Relaxed structures from a DFT study of Si(CH3)3(OC(CF3)(CHC(CF3)(O))) adsorbed on Ir(111)

They can include metastable forms and reference structures, such as a clean host or a free molecule. Learned potentials proposed many of the starting structures, and made any amorphous part.

A slab (C8F6H10Ir150O2Si), relaxed in rev-vdW-DF2 with the first 100 atoms held:
177
Lattice="13.643 0 0 -6.8215 11.8152 0 0 0 30" pbc="T T F"
Ir 1.364 0.788 6
Ir 4.093 0.788 6
Ir 6.821 0.788 6
Ir 9.55 0.788 6
Ir 12.279 0.788 6
Ir 0 3.151 6
Ir 2.729 3.151 6
Ir 5.457 3.151 6
Ir 8.186 3.151 6
Ir 10.914 3.151 6
Ir -1.364 5.514 6
Ir 1.364 5.514 6
Ir 4.093 5.514 6
Ir 6.822 5.514 6
Ir 9.55 5.514 6
Ir -2.729 7.877 6
Ir 0 7.877 6
Ir 2.729 7.877 6
Ir 5.457 7.877 6
Ir 8.186 7.877 6
Ir -4.093 10.24 6
Ir -1.364 10.24 6
Ir 1.364 10.24 6
Ir 4.093 10.24 6
Ir 6.822 10.24 6
Ir 0 0 8.228
Ir 2.729 0 8.228
Ir 5.457 0 8.228
Ir 8.186 0 8.228
Ir 10.914 0 8.228
Ir -1.364 2.363 8.228
Ir 1.364 2.363 8.228
Ir 4.093 2.363 8.228
Ir 6.822 2.363 8.228
Ir 9.55 2.363 8.228
Ir -2.729 4.726 8.228
Ir 0 4.726 8.228
Ir 2.729 4.726 8.228
Ir 5.457 4.726 8.228
Ir 8.186 4.726 8.228
Ir -4.093 7.089 8.228
Ir -1.364 7.089 8.228
Ir 1.364 7.089 8.228
Ir 4.093 7.089 8.228
Ir 6.821 7.089 8.228
Ir -5.457 9.452 8.228
Ir -2.729 9.452 8.228
Ir 0 9.452 8.228
Ir 2.729 9.452 8.228
Ir 5.457 9.452 8.228
Ir 0 1.575 10.456
Ir 2.729 1.575 10.456
Ir 5.457 1.575 10.456
Ir 8.186 1.575 10.456
Ir 10.914 1.575 10.456
Ir -1.364 3.938 10.456
Ir 1.364 3.938 10.456
Ir 4.093 3.938 10.456
Ir 6.822 3.938 10.456
Ir 9.55 3.938 10.456
Ir -2.729 6.301 10.456
Ir 0 6.301 10.456
Ir 2.729 6.301 10.456
Ir 5.457 6.301 10.456
Ir 8.186 6.301 10.456
Ir -4.093 8.665 10.456
Ir -1.364 8.665 10.456
Ir 1.364 8.665 10.456
Ir 4.093 8.665 10.456
Ir 6.821 8.665 10.456
Ir -5.457 11.027 10.456
Ir -2.729 11.027 10.456
Ir 0 11.027 10.456
Ir 2.729 11.027 10.456
Ir 5.457 11.027 10.456
Ir 1.364 0.788 12.684
Ir 4.093 0.788 12.684
Ir 6.821 0.788 12.684
Ir 9.55 0.788 12.684
Ir 12.279 0.788 12.684
Ir 0 3.151 12.684
Ir 2.729 3.151 12.684
Ir 5.457 3.151 12.684
Ir 8.186 3.151 12.684
Ir 10.914 3.151 12.684
Ir -1.364 5.514 12.684
Ir 1.364 5.514 12.684
Ir 4.093 5.514 12.684
Ir 6.822 5.514 12.684
Ir 9.55 5.514 12.684
Ir -2.729 7.877 12.684
Ir 0 7.877 12.684
Ir 2.729 7.877 12.684
Ir 5.457 7.877 12.684
Ir 8.186 7.877 12.684
Ir -4.093 10.24 12.684
Ir -1.364 10.24 12.684
Ir 1.364 10.24 12.684
Ir 4.093 10.24 12.684
Ir 6.822 10.24 12.684
Ir -0.001 0 14.9
Ir 2.731 -0.001 14.893
Ir 5.461 -0.001 14.898
Ir 8.188 0.007 14.903
Ir 10.913 0.004 14.901
Ir 1.363 2.364 14.896
Ir 4.099 2.36 14.891
Ir 6.826 2.377 14.918
Ir 9.543 2.376 14.905
Ir 12.273 2.365 14.898
Ir -0.004 4.728 14.898
Ir 2.733 4.727 14.898
Ir 5.476 4.714 14.922
Ir 8.178 4.714 14.92
Ir 10.901 4.72 14.914
Ir -1.363 7.089 14.899
Ir 1.372 7.09 14.892
Ir 4.124 7.074 14.938
Ir 6.843 7.065 14.949
Ir 9.541 7.079 14.912
Ir -5.455 9.449 14.897
Ir 5.463 9.447 14.899
Ir -2.723 9.451 14.889
Ir 0.007 9.454 14.89
Ir 2.735 9.45 14.893
Ir 5.439 1.545 17.071
Ir 8.192 1.542 17.071
Ir -0.002 1.578 17.082
Ir 2.716 1.567 17.076
Ir 10.915 1.58 17.082
Ir -1.358 3.935 17.08
Ir 1.351 3.939 17.084
Ir 4.04 3.924 17.06
Ir -2.678 6.334 17.064
Ir 0.018 6.306 17.084
Ir 2.716 6.303 17.083
Ir 5.444 6.308 17.132
Ir 8.244 6.354 17.121
Ir -4.069 8.702 17.073
Ir -1.352 8.677 17.08
Ir 1.369 8.667 17.08
Ir 4.082 8.678 17.084
Ir 6.815 8.698 17.084
Ir -5.457 11.038 17.08
Ir -2.728 11.029 17.084
Ir 0.003 11.021 17.083
Ir 2.73 11.025 17.086
Ir 5.453 11.041 17.087
Ir 9.567 3.964 17.193
Ir 6.754 3.887 17.317
O 8.74 6 19.068
C 8.954 4.643 19.153
C 7.695 3.849 19.272
H 6.528 8.787 19.334
C 6.341 4.364 19.364
O 5.988 5.708 19.473
H 7.835 2.834 19.658
F 5.546 2.158 19.958
F 4.079 3.789 19.951
H 3.694 7.681 19.953
F -2.509 4.981 20.105
C 5.378 3.482 20.177
H 7.962 8.102 20.182
C 9.966 4.331 20.267
C 6.896 8.345 20.289
F 10.224 3.005 20.362
Si 5.887 6.86 20.787
C 4.07 7.255 20.897
H 6.786 9.143 21.044
H 3.476 6.356 21.122
F 5.589 3.671 21.508
F 9.468 4.718 21.481
H 3.89 7.993 21.695
H 7.483 5.6 22.25
C 6.574 6.197 22.389
H 5.844 5.604 22.953
H 6.848 7.073 23

A slab (C8F6H10Ir150O2Si), relaxed in rev-vdW-DF2 with the first 100 atoms held:
177
Lattice="13.643 0 0 -6.8215 11.8152 0 0 0 30" pbc="T T F"
Ir 1.364 0.788 6
Ir 4.093 0.788 6
Ir 6.821 0.788 6
Ir 9.55 0.788 6
Ir 12.279 0.788 6
Ir 0 3.151 6
Ir 2.729 3.151 6
Ir 5.457 3.151 6
Ir 8.186 3.151 6
Ir 10.914 3.151 6
Ir -1.364 5.514 6
Ir 1.364 5.514 6
Ir 4.093 5.514 6
Ir 6.822 5.514 6
Ir 9.55 5.514 6
Ir -2.729 7.877 6
Ir 0 7.877 6
Ir 2.729 7.877 6
Ir 5.457 7.877 6
Ir 8.186 7.877 6
Ir -4.093 10.24 6
Ir -1.364 10.24 6
Ir 1.364 10.24 6
Ir 4.093 10.24 6
Ir 6.822 10.24 6
Ir 0 0 8.228
Ir 2.729 0 8.228
Ir 5.457 0 8.228
Ir 8.186 0 8.228
Ir 10.914 0 8.228
Ir -1.364 2.363 8.228
Ir 1.364 2.363 8.228
Ir 4.093 2.363 8.228
Ir 6.822 2.363 8.228
Ir 9.55 2.363 8.228
Ir -2.729 4.726 8.228
Ir 0 4.726 8.228
Ir 2.729 4.726 8.228
Ir 5.457 4.726 8.228
Ir 8.186 4.726 8.228
Ir -4.093 7.089 8.228
Ir -1.364 7.089 8.228
Ir 1.364 7.089 8.228
Ir 4.093 7.089 8.228
Ir 6.821 7.089 8.228
Ir -5.457 9.452 8.228
Ir -2.729 9.452 8.228
Ir 0 9.452 8.228
Ir 2.729 9.452 8.228
Ir 5.457 9.452 8.228
Ir 0 1.575 10.456
Ir 2.729 1.575 10.456
Ir 5.457 1.575 10.456
Ir 8.186 1.575 10.456
Ir 10.914 1.575 10.456
Ir -1.364 3.938 10.456
Ir 1.364 3.938 10.456
Ir 4.093 3.938 10.456
Ir 6.822 3.938 10.456
Ir 9.55 3.938 10.456
Ir -2.729 6.301 10.456
Ir 0 6.301 10.456
Ir 2.729 6.301 10.456
Ir 5.457 6.301 10.456
Ir 8.186 6.301 10.456
Ir -4.093 8.665 10.456
Ir -1.364 8.665 10.456
Ir 1.364 8.665 10.456
Ir 4.093 8.665 10.456
Ir 6.821 8.665 10.456
Ir -5.457 11.027 10.456
Ir -2.729 11.027 10.456
Ir 0 11.027 10.456
Ir 2.729 11.027 10.456
Ir 5.457 11.027 10.456
Ir 1.364 0.788 12.684
Ir 4.093 0.788 12.684
Ir 6.821 0.788 12.684
Ir 9.55 0.788 12.684
Ir 12.279 0.788 12.684
Ir 0 3.151 12.684
Ir 2.729 3.151 12.684
Ir 5.457 3.151 12.684
Ir 8.186 3.151 12.684
Ir 10.914 3.151 12.684
Ir -1.364 5.514 12.684
Ir 1.364 5.514 12.684
Ir 4.093 5.514 12.684
Ir 6.822 5.514 12.684
Ir 9.55 5.514 12.684
Ir -2.729 7.877 12.684
Ir 0 7.877 12.684
Ir 2.729 7.877 12.684
Ir 5.457 7.877 12.684
Ir 8.186 7.877 12.684
Ir -4.093 10.24 12.684
Ir -1.364 10.24 12.684
Ir 1.364 10.24 12.684
Ir 4.093 10.24 12.684
Ir 6.822 10.24 12.684
Ir 0.008 0.002 14.898
Ir 10.913 0.001 14.899
Ir 9.524 2.348 14.937
Ir 1.367 2.361 14.899
Ir 4.107 2.354 14.913
Ir 12.276 2.364 14.893
Ir -0.004 4.727 14.892
Ir 2.727 4.724 14.891
Ir 5.46 4.724 14.898
Ir 8.185 4.722 14.896
Ir 10.911 4.725 14.893
Ir -4.088 7.093 14.901
Ir -1.365 7.096 14.902
Ir 1.363 7.088 14.898
Ir 4.094 7.089 14.893
Ir 6.826 7.09 14.9
Ir 2.728 9.449 14.891
Ir -5.446 9.454 14.899
Ir -2.718 9.463 14.905
Ir -0.001 9.467 14.919
Ir 5.463 9.454 14.896
Ir -4.076 11.809 14.912
Ir -1.353 11.804 14.921
Ir 1.349 11.804 14.921
Ir 6.806 2.338 14.951
Ir -0.016 1.581 17.083
Ir 2.682 1.604 17.063
Ir 5.403 1.629 17.125
Ir 8.2 1.586 17.135
Ir 10.925 1.578 17.087
Ir -1.367 3.94 17.081
Ir 1.351 3.949 17.079
Ir 4.074 3.977 17.072
Ir 6.822 3.976 17.08
Ir 9.56 3.952 17.083
Ir -2.732 6.298 17.087
Ir -0.001 6.295 17.082
Ir 2.728 6.303 17.084
Ir 5.458 6.311 17.082
Ir 8.19 6.314 17.084
Ir -1.371 8.628 17.071
Ir 1.38 8.635 17.068
Ir -4.094 8.667 17.087
Ir 4.107 8.656 17.075
Ir 6.824 8.669 17.082
Ir -5.462 11.023 17.08
Ir 2.78 11.018 17.06
Ir 5.471 11.028 17.083
Ir -2.742 11.056 17.187
Ir 0.065 10.975 17.317
O 4.901 1.278 19.073
C -2.131 11.735 19.155
C -0.876 10.938 19.271
C 0.483 11.444 19.363
O 7.653 0.975 19.476
H 6.563 3.743 19.63
H 8.306 4.185 19.689
H -1.02 9.922 19.653
F 2.741 10.813 19.92
F 1.224 9.234 19.998
F 2.516 0.267 20.115
C 1.437 10.556 20.177
C 7.476 3.74 20.258
F -3.438 10.078 20.299
C -3.151 11.403 20.258
H 10.298 2.009 20.485
Si 7.857 2.02 20.866
H 7.273 4.397 21.12
C 9.648 1.89 21.367
F 1.26 10.792 21.51
F -2.651 11.727 21.485
H 9.895 0.936 21.851
H 5.621 1.883 21.9
H 9.89 2.702 22.07
C 6.638 1.611 22.212
H 6.636 0.567 22.543
H 6.902 2.238 23.081

A slab (C8F6H10Ir150O2Si), relaxed in rev-vdW-DF2 with the first 100 atoms held:
177
Lattice="13.643 0 0 -6.8215 11.8152 0 0 0 30" pbc="T T F"
Ir 1.364 0.788 6
Ir 4.093 0.788 6
Ir 6.821 0.788 6
Ir 9.55 0.788 6
Ir 12.279 0.788 6
Ir 0 3.151 6
Ir 2.729 3.151 6
Ir 5.457 3.151 6
Ir 8.186 3.151 6
Ir 10.914 3.151 6
Ir -1.364 5.514 6
Ir 1.364 5.514 6
Ir 4.093 5.514 6
Ir 6.822 5.514 6
Ir 9.55 5.514 6
Ir -2.729 7.877 6
Ir 0 7.877 6
Ir 2.729 7.877 6
Ir 5.457 7.877 6
Ir 8.186 7.877 6
Ir -4.093 10.24 6
Ir -1.364 10.24 6
Ir 1.364 10.24 6
Ir 4.093 10.24 6
Ir 6.822 10.24 6
Ir 0 0 8.228
Ir 2.729 0 8.228
Ir 5.457 0 8.228
Ir 8.186 0 8.228
Ir 10.914 0 8.228
Ir -1.364 2.363 8.228
Ir 1.364 2.363 8.228
Ir 4.093 2.363 8.228
Ir 6.822 2.363 8.228
Ir 9.55 2.363 8.228
Ir -2.729 4.726 8.228
Ir 0 4.726 8.228
Ir 2.729 4.726 8.228
Ir 5.457 4.726 8.228
Ir 8.186 4.726 8.228
Ir -4.093 7.089 8.228
Ir -1.364 7.089 8.228
Ir 1.364 7.089 8.228
Ir 4.093 7.089 8.228
Ir 6.821 7.089 8.228
Ir -5.457 9.452 8.228
Ir -2.729 9.452 8.228
Ir 0 9.452 8.228
Ir 2.729 9.452 8.228
Ir 5.457 9.452 8.228
Ir 0 1.575 10.456
Ir 2.729 1.575 10.456
Ir 5.457 1.575 10.456
Ir 8.186 1.575 10.456
Ir 10.914 1.575 10.456
Ir -1.364 3.938 10.456
Ir 1.364 3.938 10.456
Ir 4.093 3.938 10.456
Ir 6.822 3.938 10.456
Ir 9.55 3.938 10.456
Ir -2.729 6.301 10.456
Ir 0 6.301 10.456
Ir 2.729 6.301 10.456
Ir 5.457 6.301 10.456
Ir 8.186 6.301 10.456
Ir -4.093 8.665 10.456
Ir -1.364 8.665 10.456
Ir 1.364 8.665 10.456
Ir 4.093 8.665 10.456
Ir 6.821 8.665 10.456
Ir -5.457 11.027 10.456
Ir -2.729 11.027 10.456
Ir 0 11.027 10.456
Ir 2.729 11.027 10.456
Ir 5.457 11.027 10.456
Ir 1.364 0.788 12.684
Ir 4.093 0.788 12.684
Ir 6.821 0.788 12.684
Ir 9.55 0.788 12.684
Ir 12.279 0.788 12.684
Ir 0 3.151 12.684
Ir 2.729 3.151 12.684
Ir 5.457 3.151 12.684
Ir 8.186 3.151 12.684
Ir 10.914 3.151 12.684
Ir -1.364 5.514 12.684
Ir 1.364 5.514 12.684
Ir 4.093 5.514 12.684
Ir 6.822 5.514 12.684
Ir 9.55 5.514 12.684
Ir -2.729 7.877 12.684
Ir 0 7.877 12.684
Ir 2.729 7.877 12.684
Ir 5.457 7.877 12.684
Ir 8.186 7.877 12.684
Ir -4.093 10.24 12.684
Ir -1.364 10.24 12.684
Ir 1.364 10.24 12.684
Ir 4.093 10.24 12.684
Ir 6.822 10.24 12.684
Ir 5.458 0.001 14.891
Ir 8.19 0.007 14.886
Ir 10.923 0 14.898
Ir -1.361 2.357 14.899
Ir 1.366 2.355 14.9
Ir 4.093 2.356 14.896
Ir 6.829 2.372 14.896
Ir 9.551 2.371 14.899
Ir -2.731 4.729 14.901
Ir 0 4.722 14.897
Ir 2.728 4.72 14.898
Ir 5.46 4.721 14.891
Ir 8.189 4.751 14.925
Ir -1.368 7.091 14.898
Ir 1.363 7.087 14.894
Ir 4.093 7.084 14.891
Ir 6.829 7.084 14.901
Ir 9.542 7.093 14.922
Ir -2.738 9.443 14.913
Ir 5.467 9.444 14.923
Ir 8.189 9.434 14.946
Ir 0 9.454 14.895
Ir 2.729 9.454 14.885
Ir -6.801 11.797 14.944
Ir -4.111 11.796 14.925
Ir 0.002 1.587 17.089
Ir 2.731 1.59 17.085
Ir 5.471 1.592 17.079
Ir 8.189 1.58 17.081
Ir 10.905 1.59 17.086
Ir -1.357 3.93 17.088
Ir 1.362 3.936 17.084
Ir 4.086 3.926 17.083
Ir 6.819 3.943 17.082
Ir 9.553 3.941 17.079
Ir -2.695 6.272 17.073
Ir 0.007 6.298 17.082
Ir 2.716 6.297 17.079
Ir 5.418 6.263 17.061
Ir 6.731 8.642 17.109
Ir -1.324 8.661 17.071
Ir 1.366 8.666 17.082
Ir 4.051 8.657 17.063
Ir 0.019 11.037 17.074
Ir 2.717 11.029 17.075
Ir -2.675 11.069 17.051
Ir 5.433 11.052 17.082
Ir 8.157 6.35 17.219
Ir -5.447 11.004 17.198
Ir -3.986 8.682 17.267
C 8.014 7.184 19.21
O -5.241 10.392 19.201
H 4.857 10.534 19.237
C -4.389 8.007 19.273
O 6.853 8.029 19.299
C -4.267 9.465 19.28
H -3.529 7.481 19.701
H 3.87 7.609 19.927
F -2.711 11.224 19.851
F 9.032 5.198 20.075
F -2.011 9.171 20.145
H 6.323 11.159 20.096
F 6.845 5.339 20.206
C 7.994 6.047 20.249
C -3.105 9.968 20.166
C 5.455 10.491 20.172
Si 5.956 8.756 20.641
C 4.47 7.652 20.851
H 4.786 10.875 20.962
H 4.755 6.624 21.117
F 8.117 6.516 21.524
F -3.534 10.012 21.457
H 3.825 8.049 21.651
H 8.002 9.172 22.041
C 6.948 8.926 22.215
H 6.505 9.773 22.763
H 6.895 8.04 22.858

A slab (C8F6H10Ir150O2Si), relaxed in rev-vdW-DF2 with the first 100 atoms held:
177
Lattice="13.643 0 0 -6.8215 11.8152 0 0 0 30" pbc="T T F"
Ir 1.364 0.788 6
Ir 4.093 0.788 6
Ir 6.821 0.788 6
Ir 9.55 0.788 6
Ir 12.279 0.788 6
Ir 0 3.151 6
Ir 2.729 3.151 6
Ir 5.457 3.151 6
Ir 8.186 3.151 6
Ir 10.914 3.151 6
Ir -1.364 5.514 6
Ir 1.364 5.514 6
Ir 4.093 5.514 6
Ir 6.822 5.514 6
Ir 9.55 5.514 6
Ir -2.729 7.877 6
Ir 0 7.877 6
Ir 2.729 7.877 6
Ir 5.457 7.877 6
Ir 8.186 7.877 6
Ir -4.093 10.24 6
Ir -1.364 10.24 6
Ir 1.364 10.24 6
Ir 4.093 10.24 6
Ir 6.822 10.24 6
Ir 0 0 8.228
Ir 2.729 0 8.228
Ir 5.457 0 8.228
Ir 8.186 0 8.228
Ir 10.914 0 8.228
Ir -1.364 2.363 8.228
Ir 1.364 2.363 8.228
Ir 4.093 2.363 8.228
Ir 6.822 2.363 8.228
Ir 9.55 2.363 8.228
Ir -2.729 4.726 8.228
Ir 0 4.726 8.228
Ir 2.729 4.726 8.228
Ir 5.457 4.726 8.228
Ir 8.186 4.726 8.228
Ir -4.093 7.089 8.228
Ir -1.364 7.089 8.228
Ir 1.364 7.089 8.228
Ir 4.093 7.089 8.228
Ir 6.821 7.089 8.228
Ir -5.457 9.452 8.228
Ir -2.729 9.452 8.228
Ir 0 9.452 8.228
Ir 2.729 9.452 8.228
Ir 5.457 9.452 8.228
Ir 0 1.575 10.456
Ir 2.729 1.575 10.456
Ir 5.457 1.575 10.456
Ir 8.186 1.575 10.456
Ir 10.914 1.575 10.456
Ir -1.364 3.938 10.456
Ir 1.364 3.938 10.456
Ir 4.093 3.938 10.456
Ir 6.822 3.938 10.456
Ir 9.55 3.938 10.456
Ir -2.729 6.301 10.456
Ir 0 6.301 10.456
Ir 2.729 6.301 10.456
Ir 5.457 6.301 10.456
Ir 8.186 6.301 10.456
Ir -4.093 8.665 10.456
Ir -1.364 8.665 10.456
Ir 1.364 8.665 10.456
Ir 4.093 8.665 10.456
Ir 6.821 8.665 10.456
Ir -5.457 11.027 10.456
Ir -2.729 11.027 10.456
Ir 0 11.027 10.456
Ir 2.729 11.027 10.456
Ir 5.457 11.027 10.456
Ir 1.364 0.788 12.684
Ir 4.093 0.788 12.684
Ir 6.821 0.788 12.684
Ir 9.55 0.788 12.684
Ir 12.279 0.788 12.684
Ir 0 3.151 12.684
Ir 2.729 3.151 12.684
Ir 5.457 3.151 12.684
Ir 8.186 3.151 12.684
Ir 10.914 3.151 12.684
Ir -1.364 5.514 12.684
Ir 1.364 5.514 12.684
Ir 4.093 5.514 12.684
Ir 6.822 5.514 12.684
Ir 9.55 5.514 12.684
Ir -2.729 7.877 12.684
Ir 0 7.877 12.684
Ir 2.729 7.877 12.684
Ir 5.457 7.877 12.684
Ir 8.186 7.877 12.684
Ir -4.093 10.24 12.684
Ir -1.364 10.24 12.684
Ir 1.364 10.24 12.684
Ir 4.093 10.24 12.684
Ir 6.822 10.24 12.684
Ir 5.46 0 14.895
Ir 8.191 0.013 14.929
Ir 10.914 0.019 14.921
Ir 13.641 -0.001 14.893
Ir 1.362 2.363 14.901
Ir 4.093 2.365 14.892
Ir 6.831 2.361 14.911
Ir 9.552 2.357 14.947
Ir 12.27 2.361 14.903
Ir -0.003 4.725 14.902
Ir 2.73 4.729 14.889
Ir 5.462 4.726 14.894
Ir 8.199 4.716 14.916
Ir 10.9 4.711 14.925
Ir -1.366 7.083 14.902
Ir 1.366 7.091 14.894
Ir 4.095 7.092 14.896
Ir 6.825 7.085 14.902
Ir 9.551 7.081 14.9
Ir -5.456 9.449 14.9
Ir -2.728 9.449 14.901
Ir 0.002 9.451 14.895
Ir 2.731 9.461 14.903
Ir 5.456 9.456 14.902
Ir -4.092 11.814 14.9
Ir 8.146 1.547 17.141
Ir 0.022 1.564 17.069
Ir 2.729 1.578 17.084
Ir 5.421 1.568 17.068
Ir 1.38 3.944 17.077
Ir 4.091 3.941 17.079
Ir -1.331 3.964 17.06
Ir 6.791 3.977 17.058
Ir -2.729 6.316 17.088
Ir 0.011 6.311 17.082
Ir 2.729 6.304 17.082
Ir 5.449 6.309 17.083
Ir 8.185 6.315 17.088
Ir -4.094 8.665 17.086
Ir -1.369 8.659 17.087
Ir 1.363 8.662 17.084
Ir 4.092 8.664 17.084
Ir 6.825 8.664 17.089
Ir -5.454 11.024 17.081
Ir -2.73 11.024 17.084
Ir -0.018 11.004 17.079
Ir 2.735 11.013 17.085
Ir 5.468 11.018 17.083
Ir 10.969 1.584 17.235
Ir 9.557 3.925 17.227
O 7.8 1.978 19.204
C 10.74 1.998 19.32
C 9.828 3.255 19.299
C 8.449 2.992 19.605
H 2.068 9.909 19.723
F -1.101 3.582 19.751
H 10.235 4.114 19.845
O 10.147 0.911 19.928
H 5.191 10.252 19.922
F -0.65 1.459 20.041
C 12.009 2.38 20.119
F 6.395 3.872 20.473
C 7.725 3.869 20.648
F 8.167 5.144 20.627
H 1.006 11.048 20.585
C 1.921 10.442 20.677
C 4.987 10.536 20.968
Si 3.395 11.506 21.1
H 5.859 11.089 21.346
F 11.701 2.514 21.438
H 1.755 9.683 21.458
H 4.897 9.604 21.55
F 7.985 3.363 21.884
C 9.984 0.41 22.811
H 9.125 1.096 22.841
H 10.869 0.949 23.174
H 2.957 11.402 23.513
